Relaxed structures: amorphous Zr50Ti35Nb15 oxide

A learned potential made each cell by melting and quenching, and DFT then relaxed it at 0 K.

A cell of the glass, with its volume free (Nb4O66Ti12Zr16), relaxed in r2SCAN+rVV10:
98
Lattice="10.6487 0 0 0 10.6487 0 0 0 10.6487" pbc="T T T"
O 10.245 4.346 0.123
Nb 7.669 0.907 0.28
O 7.961 3.051 0.428
O 0.208 7.178 0.356
O 3.153 0.689 0.527
O 7.399 9.572 0.546
O 2.778 7.053 0.608
O 9.558 0.869 0.664
O 5.723 1.19 0.653
O 4.771 5.506 0.678
O 8.263 6.116 0.775
Ti 7.184 7.758 0.862
Zr 1.112 0.493 1.026
O 0.81 2.524 1.192
Ti 10.073 5.768 1.225
Zr 4.739 10.16 1.335
O 5.396 7.978 1.454
Ti 3.275 5.389 1.746
Zr 9.517 2.799 1.793
O 3.562 3.483 1.902
Zr 1.446 7.962 1.992
O 1.32 5.656 2.145
O 0.448 9.693 2.325
O 7.642 1.408 2.368
O 3.172 9.223 2.436
O 9.732 4.572 2.814
O 10.004 7.251 2.827
O 7.369 7.467 2.797
O 4.21 0.966 2.898
O 3.921 6.316 3.076
O 5.851 9.828 3.134
O 1.775 0.987 3.233
O 8.849 9.861 3.514
O 9.89 1.861 3.596
Zr 5.356 7.696 3.649
Ti 7.309 0.246 3.669
Zr 3.126 2.638 3.681
O 1.595 7.385 3.981
Ti 3.373 10.333 4.02
Zr 0.41 5.636 4.147
Nb 8.725 7.936 4.085
Zr 0.137 0.034 4.195
O 4.772 3.569 4.453
O 1.834 4.12 4.577
O 7.7 3.932 4.938
O 5.907 6.158 4.861
O 4.059 8.695 4.931
O 6.988 8.642 5.028
O 1.83 9.835 5.032
O 9.119 6.442 5.134
O 7.66 1.126 5.228
O 3.632 1.206 5.248
Zr 9.262 2.702 5.394
Nb 6.029 4.404 5.498
O 10.033 8.985 5.526
Zr 2.252 7.99 5.843
O 0.18 1.302 5.863
O 10.327 4.358 5.981
O 0.859 6.438 6.126
O 3.303 6.114 6.308
O 5.941 2.566 6.787
Zr 1.707 4.534 6.778
Ti 6.603 9 6.777
O 5.597 0.014 6.908
Nb 4.23 1.672 7.013
O 3.352 3.318 7.007
Ti 7.276 1.258 7.257
O 8.77 2.24 7.275
O 5.892 5.085 7.329
Zr 9.551 6.102 7.253
O 8.136 7.699 7.254
Ti 9.536 9.079 7.322
O 2.41 0.561 7.4
O 7.989 10.128 7.368
Ti 4.633 6.346 7.493
O 5.295 7.995 7.492
Ti 0.72 1.188 7.654
O 2.315 8.548 7.923
O 0.79 3.049 8.009
O 10.452 10.382 8.184
O 10.385 7.701 8.285
O 8.495 4.981 8.477
O 0.974 5.492 8.499
O 4.176 1.361 8.94
O 3.606 6.424 9.015
O 7.334 1.121 9.164
Zr 2.864 10.274 9.24
Zr 1.509 7.258 9.348
O 1.216 1.298 9.655
O 5.704 3.648 9.74
Ti 0.999 3.241 9.923
Zr 7.316 4.753 10.004
O 6.427 6.929 9.981
O 2.639 3.774 10.11
O 4.342 9.14 10.117
Ti 4.568 7.139 10.467
O 1.541 9.347 10.502
Zr 4.319 2.629 10.636

A cell of the glass, with its volume free (Nb6O69Ti11Zr16), relaxed in r2SCAN+rVV10:
102
Lattice="10.8931 0 0 0 10.8931 0 0 0 10.8931" pbc="T T T"
O 7.594 9.328 0.069
O 2.084 0.213 0.152
O 6.07 5.752 0.231
Ti 1.093 6.765 0.204
Zr 6.092 2.169 0.393
Ti 10.645 3.133 0.513
O 10.151 10.057 0.461
O 7.655 0.96 0.555
O 2.503 5.621 0.583
Nb 7.645 4.965 0.75
O 8.482 6.839 0.924
O 1.668 3.074 0.976
Zr 3.102 1.433 1.546
O 0.199 7.771 1.531
O 5.073 0.838 1.598
O 0.202 5.343 1.586
Zr 0.99 9.747 1.584
Ti 4.974 9.738 1.646
O 6.923 3.458 1.81
Zr 8.357 10.503 1.816
O 9.799 2.76 2.037
O 3.325 10.076 2.142
O 4.857 7.854 2.183
Zr 1.915 4.614 2.473
Ti 9.838 6.623 2.478
O 8.508 5.169 2.625
O 6.687 9.653 2.642
O 1.581 0.932 2.827
O 3.73 3.134 2.756
O 10.174 10.623 2.866
O 8.892 8.284 3.032
O 2.681 6.369 3.151
O 7.894 1.107 3.434
Zr 8.427 3.209 3.463
O 1.28 8.963 3.455
Nb 4.297 7.012 3.702
Ti 0.19 0.766 3.968
O 5.101 5.343 4.095
O 10.514 6.292 4.147
Ti 4.821 3.52 4.218
O 1.635 4.033 4.276
O 6.448 2.804 4.427
Nb 7.665 8.523 4.439
O 10.122 2.219 4.49
O 5.329 10.884 4.717
O 5.782 8.133 4.808
Ti 7.024 0.955 5.101
O 3.413 8.139 5.08
Ti 1.642 8.98 5.133
O 8.839 4.31 5.277
O 7.892 10.101 5.329
O 8.372 7.19 5.499
O 0.509 10.562 5.452
Ti 9.717 5.821 5.717
O 3.956 3.045 5.756
Nb 4.713 9.58 5.817
O 2.915 10.297 6.013
Zr 2.125 4.07 6.181
O 8.251 1.783 6.288
O 1.29 2.148 6.277
O 0.706 7.98 6.328
Zr 10.111 2.712 6.488
O 0.171 4.525 6.58
O 2.74 5.963 6.56
O 5.926 1.392 6.747
Zr 1.43 0.393 7.215
O 5.593 9.693 7.42
O 5.269 6.576 7.526
O 9.846 6.33 7.625
O 10.479 1.102 7.804
Zr 4.382 2.128 7.826
O 5.781 3.675 7.934
Nb 3.493 6.769 8.037
Zr 7.342 2.209 8.13
O 8.998 3.554 8.129
O 2.827 3.438 8.155
Zr 0.231 7.832 8.255
O 3.266 8.627 8.357
O 3.088 0.559 8.457
O 0.886 9.901 8.739
O 7.999 0.307 8.783
O 9.408 8.856 8.886
Zr 6.066 5.4 9.021
Ti 9.86 4.959 9.052
O 1.7 6.642 9.1
O 6.744 7.939 9.154
O 5.731 1.265 9.306
Zr 6.36 9.992 9.316
O 4.033 5.487 9.415
O 8.059 5.855 9.446
Zr 9.914 0.007 9.486
O 0.566 4.205 9.693
Ti 2.798 9.882 9.789
O 10.35 6.784 10.035
O 6.949 3.591 10.08
Zr 2.628 4.066 10.107
Nb 8.377 7.748 10.109
O 10.382 1.703 10.434
O 4.648 9.786 10.571
O 3.987 2.693 10.792
O 9.287 4.31 10.794
O 1.945 8.561 10.892

A cell of the glass, with its volume free (Nb4O66Ti11Zr17), relaxed in r2SCAN+rVV10:
98
Lattice="10.7023 0 0 0 10.7023 0 0 0 10.7023" pbc="T T T"
O 10.536 4.094 0.011
Ti 4.163 9.813 0.132
Ti 7.907 1.374 0.243
O 8.86 10.395 0.503
Ti 2.074 4.783 0.635
O 6.931 5.293 0.56
O 8.01 7.772 0.769
O 3.802 0.829 0.97
O 3.789 5.426 1
O 0.227 8.707 0.977
O 0.147 1.704 1.13
O 5.015 2.967 1.233
O 1.358 6.51 1.237
O 8.28 2.768 1.257
O 9.342 5.486 1.601
O 6.602 0.429 1.652
Zr 6.654 9.009 1.834
Zr 10.499 10.508 1.881
O 4.551 9.449 2.043
Zr 9.962 3.579 2.107
O 5.68 7.122 2.065
Ti 5.13 1.533 2.222
O 1.436 3.955 2.18
Zr 7.577 6.063 2.48
Ti 0.968 7.702 2.583
O 1.757 10.271 2.613
O 8.978 0.528 3.121
O 2.783 7.785 3.197
O 7.948 7.963 3.219
Ti 3.315 9.83 3.308
Nb 4.408 6.482 3.386
O 10.451 9.086 3.403
O 6.41 2.079 3.613
O 8.47 4.412 3.573
O 3.826 1.102 3.67
O 6.07 5.219 3.688
O 0.01 6.637 3.709
O 3.473 4.948 3.765
O 6.263 9.742 3.969
O 10.699 3.361 4.084
Zr 2.032 3.634 4.195
Nb 7.535 0.577 4.289
Nb 9.275 8.367 4.702
Zr 6.9 3.693 4.844
O 4.885 7.39 4.887
Zr 10.087 5.145 5.033
O 3.782 9.672 5.134
O 8.566 6.63 5.268
O 8.328 9.759 5.414
O 8.126 1.865 5.466
O 1.381 4.995 5.525
O 4.971 2.971 5.589
O 2.242 2.338 5.723
Ti 5.58 8.959 5.739
Zr 3.882 1.011 5.772
O 10.653 8.506 6.019
O 5.858 0.274 6.093
O 8.6 4.144 6.113
O 6.294 4.916 6.624
O 6.678 7.706 6.78
O 2.281 0.13 6.864
O 10.31 1.151 6.948
O 10.192 5.881 7.05
Zr 8.01 5.989 7.173
Ti 1.21 1.753 7.314
Nb 4.885 3.823 7.344
O 3.371 4.788 7.255
Zr 1.084 9.274 7.38
Zr 8.831 2.599 7.536
Zr 1.378 5.411 7.619
O 5.022 9.215 7.614
O 6.921 2.23 7.671
O 4.236 2.011 7.818
O 1.788 7.501 7.945
O 0.564 3.427 8.007
Zr 6.051 0.435 8.227
O 8.42 4.44 8.623
Ti 6.125 8.089 8.622
O 7.469 9.7 8.721
O 7.814 7.067 8.929
O 1.361 1.177 9.088
O 0.067 9.25 9.07
O 5.176 6.653 9.31
O 4.303 0.209 9.353
O 5.035 3.954 9.379
O 9.264 1.88 9.525
O 1.835 5.613 9.624
O 10.066 6.91 9.825
Zr 8.933 8.719 9.938
O 6.375 1.529 10.008
Zr 4.103 2.144 10.131
Ti 0.383 2.367 10.08
Zr 1.27 7.587 10.095
Zr 8.84 5.445 10.309
O 2.345 3.13 10.446
O 2.822 8.768 10.447
O 5.786 8.973 10.52
Ti 5.238 5.363 10.569

A cell of the glass, with its volume free (Nb6O69Ti11Zr16), relaxed in r2SCAN+rVV10:
102
Lattice="10.7648 0 0 0 10.7648 0 0 0 10.7648" pbc="T T T"
O 8.062 3.372 0.419
Zr 9.847 2.411 0.805
O 5.514 3.579 0.796
O 2.847 5.155 0.797
O 0.189 9.633 0.859
O 0.689 3.595 1.065
O 0.488 6.489 1.086
O 2.749 8.536 1.051
O 5.969 8.624 1.185
O 8.975 0.417 1.268
Ti 1.835 10.548 1.36
O 3.396 2.755 1.497
Ti 2.231 6.85 1.489
Ti 7.165 10.389 1.613
Zr 7.355 7.069 1.733
O 0.935 1.262 1.953
Nb 4.353 4.648 2.04
O 6.233 5.341 2.079
O 8.306 8.974 2.122
O 6.558 1.346 2.159
O 3.61 10.624 2.214
Zr 7.176 3.38 2.314
O 4.093 6.603 2.309
O 8.785 5.771 2.38
Zr 4.388 8.727 2.377
Ti 10.014 9.784 2.617
O 9.115 2.876 2.733
Ti 10.476 6.229 2.721
Zr 1.685 3.069 2.91
O 1.812 7.006 3.322
O 1.131 9.752 3.297
O 5.951 9.977 3.252
O 5.232 3.156 3.433
Zr 4.694 1.042 3.516
O 0.296 4.702 3.532
O 3.08 4.522 3.565
O 10.116 7.898 3.561
O 9.796 0.365 3.674
O 2.796 1.576 4.025
O 7.02 7.413 3.98
O 7.511 4.077 4.345
O 4.245 8.103 4.366
O 0.538 2.498 4.485
Zr 9.593 3.613 4.702
O 5.374 5.458 4.65
Zr 0.815 0.544 4.757
Zr 3.452 6.262 4.751
Zr 0.826 8.176 4.951
Nb 7.347 6.017 5.246
Zr 6.157 9.003 5.156
O 4.665 10.706 5.246
Nb 5.617 3.583 5.436
O 9.217 5.665 5.387
O 6.333 1.869 5.49
O 10.381 9.791 5.549
O 2.117 9.693 5.661
O 7.611 10.191 5.731
O 1.644 6.397 5.793
O 9.096 1.983 5.905
Ti 7.661 0.964 6.632
O 7.1 7.331 6.567
Ti 3.6 10.063 6.609
O 4.192 3.611 6.666
O 6.64 4.582 6.685
O 10.564 3.825 6.765
O 4.225 6.266 6.835
O 10.601 7.827 6.844
O 4.987 8.836 6.813
O 0.611 0.899 6.999
Zr 0.022 5.854 7.226
Ti 10.252 9.658 7.363
O 9.073 0.339 7.857
O 3.333 0.571 7.881
Nb 10.133 2.27 7.87
O 6.345 0.438 7.952
O 8.215 2.645 8.101
O 2.848 8.685 8.132
O 8.935 5.786 8.246
Nb 4.221 7.555 8.242
Nb 4.806 4.553 8.334
O 1.286 2.519 8.732
Zr 7.662 7.312 8.742
O 9.01 8.794 8.695
Ti 1.756 0.701 8.765
O 1.169 5.688 8.794
O 6.377 5.633 8.937
O 0.566 9.93 8.858
O 5.842 3.197 9.101
O 5.769 8.435 9.139
Zr 7.913 4.172 9.286
O 3.947 6.025 9.339
Ti 5.92 10.362 9.397
O 3.431 3.522 9.473
O 10.049 3.716 9.584
O 10.189 1.27 9.855
Zr 1.452 4.192 10.001
Zr 9.577 10.179 10.171
O 7.422 10.268 10.427
O 2.298 0.536 10.511
O 4.988 0.716 10.486
Ti 4.423 2.445 10.657
O 7.982 6.903 10.663

A cell of the glass, with its volume free (Nb4O66Ti12Zr16), relaxed in r2SCAN+rVV10:
98
Lattice="10.725 0 0 0 10.725 0 0 0 10.725" pbc="T T T"
O 9.731 1.181 0.239
O 9.126 4.246 0.152
O 3.628 5.351 0.159
O 7.663 10.176 0.307
O 10.426 7.362 0.431
Zr 7.106 3.717 0.608
O 0.941 4.5 0.592
O 6.951 7.603 0.62
Zr 2.973 3.621 0.814
O 1.714 9.958 0.934
O 1.52 2.121 0.956
O 2.362 7.37 1.027
O 5.159 3.007 1.168
Zr 10.374 2.959 1.247
O 3.784 0.632 1.406
Nb 0.607 8.443 1.622
Zr 6.209 8.966 1.741
Zr 8.573 0.395 1.912
O 8.235 2.444 1.932
O 9.9 9.521 1.997
O 4.343 8.542 2.239
O 6.294 0.437 2.274
Zr 1.987 0.795 2.435
Ti 4.995 1.804 2.472
O 10.626 1.246 2.736
O 6.972 4.63 2.676
Ti 3.225 7.201 2.716
O 4.239 5.678 2.781
O 3.264 2.671 2.861
O 9.841 3.935 3.027
O 0.941 7.243 3.143
O 7.639 9.539 3.252
O 9.224 6.614 3.538
O 1.4 9.818 3.536
O 1.596 4.682 3.615
O 6.497 7.251 3.606
O 6.121 2.383 3.86
Nb 5.825 5.549 3.88
Zr 8.021 3.316 4.003
O 8.502 1.111 4.108
Nb 10.564 5.413 4.062
O 4.433 0.392 4.289
Zr 6.599 0.346 4.528
O 1.857 1.436 4.536
O 3.085 7.724 4.483
Zr 10.571 0.376 4.637
Zr 8.254 8.033 4.588
Zr 2.645 3.476 4.779
O 9.93 9.175 4.975
Zr 1.297 8.26 5.061
O 4.307 4.552 5.158
O 6.871 4.662 5.216
O 9.475 4.409 5.422
Ti 3.17 0.36 5.584
O 0.548 6.34 5.616
O 6.617 9.294 5.656
O 10.184 1.628 6.115
O 5.269 6.985 6.052
O 1.484 10.183 6.094
O 1.243 3.826 6.245
O 6.859 1.362 6.263
O 8.459 7.02 6.306
O 3.356 1.83 6.629
Ti 5.436 8.59 6.83
O 3.93 9.715 6.793
Ti 10.393 3.168 6.976
Zr 4.942 5.229 7.059
O 1.731 7.761 7.128
Ti 8.552 5.577 7.32
Ti 1.385 5.843 7.314
O 8.443 3.462 7.489
O 2.997 5.145 7.481
O 5.362 3.23 7.763
O 6.804 5.516 7.816
Nb 7.056 2.259 7.918
O 10.455 5.051 7.959
Zr 1.944 9.552 8.072
Ti 4.016 1.922 8.424
O 6.517 8.784 8.419
O 8.164 0.53 8.513
O 10.701 2.314 8.617
O 5.537 0.834 8.668
O 4.672 6.788 8.773
O 0.205 10.094 8.825
O 8.709 6.459 9.039
O 2.977 0.387 9.163
Ti 9.9 0.81 9.196
O 1.478 6.292 9.224
Zr 6.693 6.809 9.548
Ti 6.68 10.302 9.496
O 2.913 8.66 9.621
O 3.359 2.93 9.686
O 7.156 2.455 9.826
Ti 3.11 6.747 9.955
Zr 10.386 5.663 10.092
O 6.255 5.179 10.464
O 5.213 9.732 10.642
Ti 3.403 10.166 10.699

A cell of the glass, with its volume free (Nb6O69Ti11Zr16), relaxed in r2SCAN+rVV10:
102
Lattice="10.7876 0 0 0 10.7876 0 0 0 10.7876" pbc="T T T"
O 3.948 0.905 0.05
O 7.893 6.041 0.023
Ti 3.671 9.92 0.05
O 5.319 9.262 0.106
O 7.952 8.626 0.308
O 9.33 2.181 0.516
O 10.425 5.297 0.463
Zr 9.529 7.329 0.452
O 0.669 0.164 0.681
O 5.258 6.264 0.716
O 4.179 3.525 0.775
O 2.659 9.258 1.411
Ti 7.692 10.181 1.421
Nb 5.761 2.581 1.453
Zr 2.302 4.22 1.49
O 7.041 4.06 1.637
Nb 6.82 5.906 1.655
O 0.513 3.197 1.854
O 0.081 8.037 1.918
O 6.665 0.94 2.107
O 1.622 5.953 2.123
Ti 1.064 9.608 2.097
O 9.29 10.316 2.117
Zr 10.355 1.467 2.168
O 8.323 7.024 2.3
O 4.35 1.305 2.695
O 6.862 9.389 2.924
O 0.883 0.338 3.301
O 5.94 5.958 3.353
O 5.637 3.363 3.502
O 2.895 3.675 3.474
Ti 1.025 6.881 3.488
O 4.314 9.41 3.546
Ti 5.48 10.771 3.473
O 9.105 1.978 3.657
O 1.558 8.78 3.87
Zr 8.4 8.383 3.958
Ti 4.203 2.529 4.18
O 2.879 6.703 4.221
O 8.496 4.398 4.411
O 10.089 7.137 4.384
Ti 6.654 4.857 4.637
O 0.692 5.258 4.62
Ti 3.461 8.373 4.739
O 9.717 9.712 4.841
O 7.809 6.644 4.985
O 5.032 0.815 5.091
Nb 8.582 2.447 5.336
Zr 2.631 4.914 5.309
Zr 0.904 10.424 5.314
O 7.58 0.74 5.631
Nb 9.633 5.633 5.591
O 7.209 9.12 5.561
O 6.79 3.203 5.694
O 1.623 1.357 5.833
O 4.135 3.507 5.766
O 4.739 8.008 6.052
O 2.514 9.295 6.122
O 9.887 3.608 6.247
O 5.792 5.511 6.162
O 9.865 1.094 6.253
Ti 8.79 10.192 6.43
Zr 6.746 7.359 6.614
O 1.744 3.955 6.821
O 2.931 6.251 6.84
Zr 5.931 0.554 6.992
O 0.065 6.251 6.998
O 8.958 8.246 6.984
O 8.283 5.572 7.132
Zr 0.533 2.373 7.253
Zr 5.54 3.712 7.39
O 0.115 9.818 7.423
Zr 3.409 8.326 7.772
O 4.618 1.833 7.896
O 7.034 2.239 7.863
O 5.202 9.715 8.034
O 7.706 10.512 8.02
Nb 10.489 7.899 8.085
Zr 1.849 5.4 8.366
O 1.582 7.51 8.523
O 1.875 1.387 8.593
O 7.047 7.444 8.598
O 3.782 4.198 8.653
O 0.367 4.008 8.805
O 10.136 1.384 8.929
O 6.172 4.89 8.974
Ti 7.979 5.473 9.004
O 4.381 7.085 8.994
O 9.597 6.657 9.223
O 2.647 9.694 9.308
Zr 8.127 1.772 9.475
Zr 3.364 2.299 9.546
O 8.731 3.841 9.493
Zr 6.74 9.23 9.471
Zr 0.658 10.661 9.452
O 10.416 8.883 9.854
Ti 4.465 5.613 9.97
O 2.67 5.545 10.414
O 7.522 0.147 10.483
O 6.378 2.402 10.552
O 1.727 3.086 10.607
Nb 10.516 3.621 10.604
